Relaxed structures from a DFT study of a neutral Sn atom on Ge's site in H-covered Ge(111)

They can include metastable forms and reference structures, such as a clean host or a free molecule. Learned potentials proposed many of the starting structures, and made any amorphous part.

A slab (Ge107H18Sn), relaxed in r2SCAN+rVV10 with the first 27 atoms held:
126
Lattice="12.0007 0 0 -6.0004 10.3929 0 0 0 32.5" pbc="T T F"
H 0 2.309 6
H 4 2.309 6
H 8.001 2.309 6
H -2 5.774 6
H 2 5.774 6
H 6 5.774 6
H -4 9.238 6
H 0 9.238 6
H 4 9.238 6
Ge 0 2.309 7.54
Ge 4 2.309 7.54
Ge 8.001 2.309 7.54
Ge -2 5.774 7.54
Ge 2 5.774 7.54
Ge 6 5.774 7.54
Ge -4 9.238 7.54
Ge 0 9.238 7.54
Ge 4 9.238 7.54
Ge 2 1.155 8.357
Ge 6 1.155 8.357
Ge 10.001 1.155 8.357
Ge 0 4.619 8.357
Ge 4 4.619 8.357
Ge 8.001 4.619 8.357
Ge -2 8.083 8.357
Ge 2 8.083 8.357
Ge 6 8.083 8.357
Ge 2.003 1.153 10.795
Ge 6.004 1.154 10.794
Ge 10.003 1.153 10.794
Ge 0.003 4.617 10.795
Ge 4.003 4.618 10.795
Ge 8.003 4.617 10.794
Ge -1.997 8.081 10.795
Ge 2.003 8.082 10.795
Ge 6.003 8.081 10.795
Ge -1.995 3.462 11.611
Ge 2.005 3.462 11.613
Ge 6.005 3.462 11.612
Ge -3.996 6.925 11.612
Ge 0.005 6.925 11.612
Ge 4.005 6.926 11.613
Ge -5.996 10.39 11.611
Ge -1.995 10.391 11.611
Ge 2.005 10.391 11.611
Ge -1.993 3.46 14.058
Ge 2.007 3.46 14.061
Ge 6.008 3.46 14.059
Ge -3.993 6.924 14.06
Ge 0.008 6.924 14.06
Ge 4.007 6.924 14.061
Ge -5.994 10.389 14.059
Ge -1.992 10.389 14.059
Ge 2.007 10.389 14.059
Ge 0.008 2.305 14.878
Ge 4.01 2.305 14.877
Ge 8.009 2.305 14.876
Ge -1.991 5.768 14.878
Ge 2.009 5.769 14.88
Ge 6.009 5.768 14.878
Ge -3.991 9.233 14.872
Ge 0.01 9.233 14.877
Ge 4.008 9.233 14.878
Ge 0.01 2.305 17.327
Ge 4.012 2.305 17.327
Ge 8.012 2.303 17.325
Ge -1.987 5.766 17.327
Ge 2.011 5.767 17.33
Ge 6.011 5.766 17.327
Ge -3.989 9.232 17.319
Ge 0.013 9.232 17.326
Ge 4.01 9.231 17.327
Ge 2.013 1.147 18.136
Ge 6.014 1.148 18.143
Ge 10.013 1.147 18.143
Ge 8.013 4.611 18.143
Ge -1.988 8.077 18.136
Ge 6.014 8.076 18.137
Ge 0.014 4.612 18.151
Ge 4.013 4.612 18.15
Ge 2.013 8.075 18.15
Ge 2.016 1.145 20.581
Ge 6.016 1.146 20.591
Ge 10.016 1.146 20.591
Ge 0.016 4.611 20.601
Ge 4.016 4.611 20.601
Ge 8.016 4.61 20.591
Ge -1.986 8.075 20.581
Ge 2.016 8.074 20.601
Ge 6.016 8.075 20.582
Ge 2.018 3.448 21.414
Ge -1.984 3.454 21.412
Ge 6.019 3.454 21.412
Ge -3.983 6.92 21.402
Ge 0.01 6.923 21.413
Ge 4.023 6.922 21.414
Ge -5.982 10.382 21.401
Ge -1.984 10.383 21.402
Ge 2.017 10.385 21.412
Ge -3.981 6.92 23.841
Ge -5.979 10.381 23.84
Ge -1.982 10.381 23.841
Ge 2.02 3.368 23.853
Ge -1.978 3.455 23.854
Ge 6.018 3.455 23.853
Ge -0.056 6.962 23.851
Ge 4.095 6.961 23.853
Ge 2.02 10.38 23.854
Ge 0.01 2.271 24.636
Ge 4.033 2.273 24.636
Ge 8.021 2.298 24.635
Ge -2.007 5.766 24.636
Ge 6.049 5.765 24.637
Ge -3.979 9.227 24.629
Ge 0.004 9.25 24.637
Ge 4.039 9.25 24.636
Sn 2.02 5.763 24.81
H 0.017 2.27 26.178
H 4.031 2.271 26.178
H 8.024 2.297 26.177
H -2.001 5.769 26.178
H 6.05 5.768 26.179
H -3.977 9.226 26.171
H 0.004 9.243 26.179
H 4.044 9.244 26.178
H 2.024 5.761 26.533

A slab (Ge107H18Sn), relaxed in r2SCAN+rVV10 with the first 27 atoms held:
126
Lattice="12.0007 0 0 -6.0004 10.3929 0 0 0 32.5" pbc="T T F"
H 0 2.309 6
H 4 2.309 6
H 8.001 2.309 6
H -2 5.774 6
H 2 5.774 6
H 6 5.774 6
H -4 9.238 6
H 0 9.238 6
H 4 9.238 6
Ge 0 2.309 7.54
Ge 4 2.309 7.54
Ge 8.001 2.309 7.54
Ge -2 5.774 7.54
Ge 2 5.774 7.54
Ge 6 5.774 7.54
Ge -4 9.238 7.54
Ge 0 9.238 7.54
Ge 4 9.238 7.54
Ge 2 1.155 8.357
Ge 6 1.155 8.357
Ge 10.001 1.155 8.357
Ge 0 4.619 8.357
Ge 4 4.619 8.357
Ge 8.001 4.619 8.357
Ge -2 8.083 8.357
Ge 2 8.083 8.357
Ge 6 8.083 8.357
Ge 2.003 1.153 10.795
Ge 6.003 1.154 10.795
Ge 10.004 1.153 10.795
Ge 0.003 4.617 10.795
Ge 4.003 4.617 10.795
Ge 8.003 4.617 10.795
Ge -1.997 8.081 10.795
Ge 2.003 8.082 10.795
Ge 6.003 8.081 10.794
Ge -1.996 3.462 11.613
Ge 2.005 3.461 11.613
Ge 6.005 3.462 11.613
Ge -3.996 6.926 11.61
Ge 0.004 6.925 11.612
Ge 4.005 6.926 11.613
Ge -5.996 10.39 11.612
Ge -1.995 10.39 11.611
Ge 2.005 10.391 11.613
Ge -1.993 3.461 14.061
Ge 2.007 3.46 14.061
Ge 6.008 3.46 14.061
Ge -3.994 6.924 14.057
Ge 0.007 6.924 14.06
Ge 4.008 6.924 14.061
Ge -5.993 10.388 14.06
Ge -1.993 10.388 14.06
Ge 2.007 10.389 14.061
Ge 0.008 2.304 14.878
Ge 4.009 2.304 14.877
Ge 8.009 2.305 14.878
Ge -1.993 5.77 14.877
Ge 2.009 5.769 14.878
Ge 6.011 5.769 14.877
Ge -3.991 9.231 14.876
Ge 0.008 9.233 14.878
Ge 4.009 9.233 14.879
Ge 0.011 2.304 17.327
Ge 4.011 2.304 17.326
Ge 8.012 2.303 17.327
Ge -1.991 5.769 17.326
Ge 2.011 5.767 17.327
Ge 6.013 5.769 17.326
Ge -3.99 9.23 17.325
Ge 0.01 9.232 17.327
Ge 4.011 9.232 17.328
Ge 2.012 1.145 18.14
Ge 6.013 1.148 18.144
Ge 10.014 1.148 18.144
Ge 0.009 4.614 18.141
Ge 4.016 4.614 18.141
Ge 8.013 4.612 18.147
Ge -1.988 8.077 18.147
Ge 2.012 8.076 18.144
Ge 6.013 8.076 18.148
Ge 2.015 1.147 20.586
Ge 6.017 1.146 20.591
Ge 10.014 1.146 20.592
Ge 0.016 4.611 20.587
Ge 4.015 4.611 20.586
Ge 8.015 4.611 20.597
Ge -1.985 8.075 20.598
Ge 2.015 8.077 20.591
Ge 6.014 8.076 20.598
Ge -1.979 3.454 21.411
Ge 2.017 3.456 21.395
Ge 6.013 3.453 21.411
Ge -3.984 6.92 21.417
Ge 0.02 6.918 21.412
Ge 4.012 6.918 21.411
Ge -5.984 10.389 21.411
Ge -1.984 10.388 21.411
Ge 2.016 10.384 21.412
Ge 6.04 3.453 23.852
Ge 10 3.454 23.852
Ge -3.983 6.92 23.859
Ge 0.01 6.937 23.853
Ge 4.025 6.938 23.851
Ge -1.969 10.366 23.852
Ge 2.019 10.384 23.853
Ge 6.006 10.369 23.852
Sn 2.021 3.453 24.016
Ge 8.021 2.303 24.63
Ge -1.979 5.763 24.641
Ge 6.016 5.762 24.64
Ge -3.981 9.233 24.64
Ge 0.018 9.225 24.631
Ge 4.024 9.226 24.629
Ge -0.117 2.222 24.744
Ge 4.161 2.218 24.743
Ge 2.018 5.921 24.743
H 8.023 2.305 26.172
H -1.975 5.761 26.184
H 6.016 5.76 26.183
H -3.978 9.234 26.183
H 0.017 9.222 26.173
H 4.029 9.223 26.171
H -0.244 2.144 26.277
H 4.292 2.142 26.276
H 2.022 6.068 26.276

A slab (Ge107H18Sn), relaxed in r2SCAN+rVV10 with the first 27 atoms held:
126
Lattice="12.0007 0 0 -6.0004 10.3929 0 0 0 32.5" pbc="T T F"
H 0 2.309 6
H 4 2.309 6
H 8.001 2.309 6
H -2 5.774 6
H 2 5.774 6
H 6 5.774 6
H -4 9.238 6
H 0 9.238 6
H 4 9.238 6
Ge 0 2.309 7.54
Ge 4 2.309 7.54
Ge 8.001 2.309 7.54
Ge -2 5.774 7.54
Ge 2 5.774 7.54
Ge 6 5.774 7.54
Ge -4 9.238 7.54
Ge 0 9.238 7.54
Ge 4 9.238 7.54
Ge 2 1.155 8.357
Ge 6 1.155 8.357
Ge 10.001 1.155 8.357
Ge 0 4.619 8.357
Ge 4 4.619 8.357
Ge 8.001 4.619 8.357
Ge -2 8.083 8.357
Ge 2 8.083 8.357
Ge 6 8.083 8.357
Ge 2.003 1.154 10.796
Ge 6.004 1.154 10.795
Ge 10.004 1.154 10.795
Ge 0.004 4.617 10.795
Ge 4.004 4.618 10.796
Ge 8.003 4.616 10.794
Ge -1.996 8.082 10.794
Ge 2.003 8.082 10.795
Ge 6.002 8.082 10.793
Ge -1.995 3.462 11.613
Ge 2.005 3.462 11.614
Ge 6.005 3.462 11.614
Ge -3.996 6.926 11.602
Ge 0.005 6.925 11.613
Ge 4.004 6.926 11.614
Ge -5.996 10.391 11.612
Ge -1.995 10.391 11.612
Ge 2.005 10.391 11.614
Ge -3.993 6.925 14.044
Ge -1.993 3.46 14.061
Ge 2.007 3.46 14.064
Ge 6.008 3.461 14.062
Ge 0.008 6.925 14.061
Ge 4.007 6.925 14.062
Ge -5.993 10.389 14.061
Ge -1.992 10.39 14.061
Ge 2.007 10.389 14.062
Ge 0.009 2.305 14.883
Ge 4.009 2.305 14.881
Ge 8.01 2.305 14.88
Ge -1.997 5.773 14.87
Ge 2.009 5.769 14.882
Ge 6.015 5.772 14.87
Ge -3.991 9.228 14.87
Ge 0.008 9.233 14.879
Ge 4.009 9.234 14.88
Ge 0.01 2.304 17.333
Ge 4.013 2.303 17.333
Ge 8.013 2.304 17.33
Ge -1.997 5.772 17.316
Ge 2.011 5.769 17.333
Ge 6.019 5.772 17.316
Ge -3.989 9.224 17.316
Ge 0.011 9.232 17.329
Ge 4.012 9.231 17.33
Ge 2.013 1.135 18.133
Ge 6.015 1.147 18.148
Ge 10.013 1.147 18.148
Ge 0 4.62 18.133
Ge 4.025 4.619 18.133
Ge 8.013 4.612 18.15
Ge 2.013 8.077 18.148
Ge 6.014 8.077 18.15
Ge -1.987 8.077 18.15
Ge 2.016 1.051 20.57
Ge 6.014 1.148 20.596
Ge 10.018 1.148 20.596
Ge 8.016 4.608 20.602
Ge -0.069 4.66 20.571
Ge 4.099 4.659 20.57
Ge -1.983 8.076 20.603
Ge 2.015 8.073 20.596
Ge 6.014 8.076 20.602
Ge 6.034 3.456 21.419
Ge 10 3.457 21.419
Ge -3.983 6.919 21.417
Ge 0.007 6.934 21.42
Ge 4.027 6.935 21.418
Ge -1.975 10.369 21.419
Ge 2.017 10.383 21.414
Ge 6.01 10.367 21.418
Sn 2.016 3.456 21.51
Ge -1.978 3.456 23.864
Ge 6.017 3.456 23.863
Ge -3.982 6.919 23.857
Ge 0.019 6.916 23.863
Ge 4.018 6.915 23.862
Ge -5.979 10.385 23.862
Ge -1.984 10.384 23.863
Ge 2.019 10.383 23.856
Ge 2.019 3.454 24.117
Ge 8.021 2.3 24.641
Ge -1.983 5.764 24.647
Ge 6.022 5.765 24.646
Ge -3.98 9.225 24.646
Ge 0.02 9.227 24.641
Ge 4.022 9.226 24.639
Ge -0.021 2.275 24.73
Ge 4.063 2.274 24.729
Ge 2.019 5.81 24.729
H 8.023 2.294 26.183
H -1.982 5.764 26.189
H 6.026 5.765 26.189
H -3.978 9.222 26.189
H 0.025 9.228 26.183
H 4.02 9.227 26.182
H -0.16 2.191 26.265
H 4.205 2.192 26.263
H 2.023 5.971 26.264

A slab (Ge107H18Sn), relaxed in r2SCAN+rVV10 with the first 27 atoms held:
126
Lattice="12.0007 0 0 -6.0004 10.3929 0 0 0 32.5" pbc="T T F"
H 0 2.309 6
H 4 2.309 6
H 8.001 2.309 6
H -2 5.774 6
H 2 5.774 6
H 6 5.774 6
H -4 9.238 6
H 0 9.238 6
H 4 9.238 6
Ge 0 2.309 7.54
Ge 4 2.309 7.54
Ge 8.001 2.309 7.54
Ge -2 5.774 7.54
Ge 2 5.774 7.54
Ge 6 5.774 7.54
Ge -4 9.238 7.54
Ge 0 9.238 7.54
Ge 4 9.238 7.54
Ge 2 1.155 8.357
Ge 6 1.155 8.357
Ge 10.001 1.155 8.357
Ge 0 4.619 8.357
Ge 4 4.619 8.357
Ge 8.001 4.619 8.357
Ge -2 8.083 8.357
Ge 2 8.083 8.357
Ge 6 8.083 8.357
Ge 2.004 1.153 10.795
Ge 6.004 1.153 10.796
Ge 10.004 1.153 10.795
Ge 0.003 4.617 10.796
Ge 4.004 4.617 10.795
Ge 8.003 4.617 10.795
Ge -1.998 8.081 10.795
Ge 2.003 8.082 10.796
Ge 6.003 8.081 10.787
Ge -1.996 3.461 11.614
Ge 2.006 3.461 11.614
Ge 6.005 3.462 11.616
Ge -4 6.928 11.607
Ge 0.005 6.926 11.613
Ge 4.009 6.928 11.607
Ge -5.996 10.385 11.607
Ge -1.995 10.39 11.615
Ge 2.005 10.39 11.615
Ge -1.994 3.46 14.062
Ge 2.009 3.459 14.062
Ge 6.008 3.46 14.065
Ge -4.002 6.929 14.053
Ge 0.007 6.925 14.062
Ge 4.016 6.929 14.053
Ge -5.993 10.379 14.052
Ge -1.993 10.388 14.064
Ge 2.008 10.388 14.065
Ge 0.009 2.29 14.862
Ge 4.01 2.304 14.883
Ge 8.01 2.304 14.884
Ge -2.004 5.776 14.862
Ge 2.021 5.776 14.862
Ge 6.009 5.769 14.886
Ge -3.991 9.233 14.885
Ge 0.009 9.232 14.883
Ge 4.009 9.233 14.886
Ge 0.012 2.285 17.304
Ge 4.013 2.302 17.334
Ge 8.011 2.302 17.335
Ge -2.004 5.776 17.305
Ge 2.027 5.776 17.304
Ge 6.012 5.766 17.34
Ge -3.988 9.232 17.34
Ge 0.011 9.233 17.334
Ge 4.01 9.232 17.34
Ge 0.013 4.611 18.028
Ge 6.014 1.147 18.157
Ge 2.015 1.151 18.158
Ge 10.013 1.151 18.158
Ge 4.011 4.608 18.158
Ge 8.016 4.608 18.158
Ge -1.983 8.075 18.158
Ge 2.009 8.075 18.158
Ge 6.013 8.076 18.157
Ge 2.028 1.132 20.612
Ge 6.016 1.146 20.608
Ge 10.004 1.132 20.612
Sn 0.017 4.61 20.614
Ge 4.035 4.607 20.612
Ge 7.999 4.608 20.612
Ge -1.991 8.091 20.611
Ge 2.022 8.092 20.612
Ge 6.016 8.075 20.607
Ge 6.018 3.455 21.429
Ge -3.982 6.918 21.428
Ge 4.015 6.918 21.427
Ge -5.983 10.385 21.427
Ge -1.983 10.383 21.428
Ge 2.017 10.383 21.429
Ge 2.117 3.397 21.49
Ge 9.92 3.399 21.489
Ge 0.017 7.032 21.489
Ge 2.043 3.44 23.922
Ge 9.999 3.441 23.922
Ge 6.02 3.451 23.875
Ge -3.983 6.92 23.869
Ge 0.019 6.943 23.921
Ge 4.021 6.919 23.869
Ge -5.981 10.381 23.869
Ge -1.977 10.383 23.874
Ge 2.016 10.384 23.875
Ge 0.021 2.292 24.666
Ge 4.041 2.287 24.697
Ge 8.003 2.288 24.697
Ge -1.986 5.766 24.665
Ge 2.026 5.765 24.665
Ge 6.021 5.762 24.653
Ge -3.979 9.228 24.653
Ge 0.021 9.248 24.697
Ge 4.02 9.227 24.653
H 0.023 2.273 26.209
H 4.095 2.256 26.237
H 7.954 2.256 26.238
H -1.997 5.773 26.208
H 2.043 5.773 26.208
H 6.023 5.767 26.196
H -3.981 9.224 26.196
H 4.027 9.223 26.195
H 0.023 9.306 26.238

A slab (Ge107H18Sn), relaxed in r2SCAN+rVV10 with the first 27 atoms held:
126
Lattice="12.0007 0 0 -6.0004 10.3929 0 0 0 32.5" pbc="T T F"
H 0 2.309 6
H 4 2.309 6
H 8.001 2.309 6
H -2 5.774 6
H 2 5.774 6
H 6 5.774 6
H -4 9.238 6
H 0 9.238 6
H 4 9.238 6
Ge 0 2.309 7.54
Ge 4 2.309 7.54
Ge 8.001 2.309 7.54
Ge -2 5.774 7.54
Ge 2 5.774 7.54
Ge 6 5.774 7.54
Ge -4 9.238 7.54
Ge 0 9.238 7.54
Ge 4 9.238 7.54
Ge 2 1.155 8.357
Ge 6 1.155 8.357
Ge 10.001 1.155 8.357
Ge 0 4.619 8.357
Ge 4 4.619 8.357
Ge 8.001 4.619 8.357
Ge -2 8.083 8.357
Ge 2 8.083 8.357
Ge 6 8.083 8.357
Ge 2.003 1.138 10.785
Ge 6.005 1.152 10.799
Ge 10.002 1.153 10.799
Ge -0.01 4.624 10.785
Ge 4.016 4.624 10.785
Ge 8.003 4.616 10.801
Ge -1.997 8.082 10.801
Ge 2.003 8.083 10.799
Ge 6.002 8.082 10.801
Ge 2.005 3.461 11.512
Ge -1.996 3.458 11.625
Ge 6.005 3.458 11.625
Ge -3.996 6.926 11.623
Ge 0.007 6.927 11.625
Ge 4.002 6.927 11.625
Ge -5.999 10.392 11.625
Ge -1.992 10.391 11.625
Ge 2.005 10.39 11.624
Sn 2.009 3.459 14.092
Ge 6.029 3.457 14.079
Ge 9.988 3.458 14.079
Ge -3.993 6.925 14.075
Ge -0.001 6.942 14.079
Ge 4.016 6.944 14.08
Ge -1.98 10.371 14.079
Ge 2.007 10.389 14.076
Ge 5.995 10.372 14.079
Ge 8.01 2.304 14.899
Ge -1.991 5.768 14.899
Ge 6.008 5.768 14.898
Ge -3.991 9.234 14.898
Ge 0.009 9.232 14.899
Ge 4.009 9.233 14.899
Ge -0.092 2.247 14.951
Ge 4.111 2.245 14.951
Ge 2.009 5.884 14.951
Ge -3.989 9.23 17.35
Ge -0.01 2.291 17.387
Ge 4.034 2.29 17.387
Ge 8.013 2.3 17.355
Ge -1.991 5.768 17.35
Ge 2.011 5.791 17.387
Ge 6.013 5.768 17.35
Ge 0.014 9.232 17.355
Ge 4.009 9.233 17.355
Ge 2.014 1.144 18.171
Ge 6.029 1.138 18.202
Ge 10 1.139 18.202
Ge 0.009 4.613 18.171
Ge 4.016 4.613 18.171
Ge 8.013 4.61 18.17
Ge -1.986 8.077 18.17
Ge 2.013 8.091 18.202
Ge 6.012 8.076 18.17
Ge 2.016 1.144 20.621
Ge 6.027 1.14 20.646
Ge 10.007 1.14 20.646
Ge 0.015 4.611 20.621
Ge 4.018 4.611 20.621
Ge 8.016 4.61 20.62
Ge -1.984 8.075 20.62
Ge 2.016 8.086 20.645
Ge 6.016 8.075 20.62
Ge -1.984 3.455 21.444
Ge 2.018 3.454 21.437
Ge 6.019 3.455 21.444
Ge -3.983 6.919 21.438
Ge 0.016 6.92 21.444
Ge 4.019 6.919 21.444
Ge -5.983 10.382 21.444
Ge -1.983 10.382 21.444
Ge 2.018 10.383 21.486
Ge -1.981 3.455 23.886
Ge 2.02 3.454 23.878
Ge 6.021 3.455 23.886
Ge -3.981 6.918 23.881
Ge 0.018 6.918 23.886
Ge 4.021 6.918 23.886
Ge -5.98 10.381 23.886
Ge -1.981 10.381 23.886
Ge 2.02 10.382 23.923
Ge 0.022 2.299 24.665
Ge 4.02 2.299 24.665
Ge 8.022 2.305 24.682
Ge -1.98 5.763 24.669
Ge 2.021 5.761 24.665
Ge 6.023 5.763 24.669
Ge -3.979 9.225 24.669
Ge 0.015 9.223 24.682
Ge 4.028 9.223 24.682
H 0.028 2.299 26.208
H 4.02 2.299 26.207
H 8.024 2.327 26.224
H -1.982 5.765 26.211
H 2.023 5.756 26.207
H 6.03 5.765 26.212
H -3.976 9.219 26.212
H -0.002 9.21 26.224
H 4.05 9.21 26.224
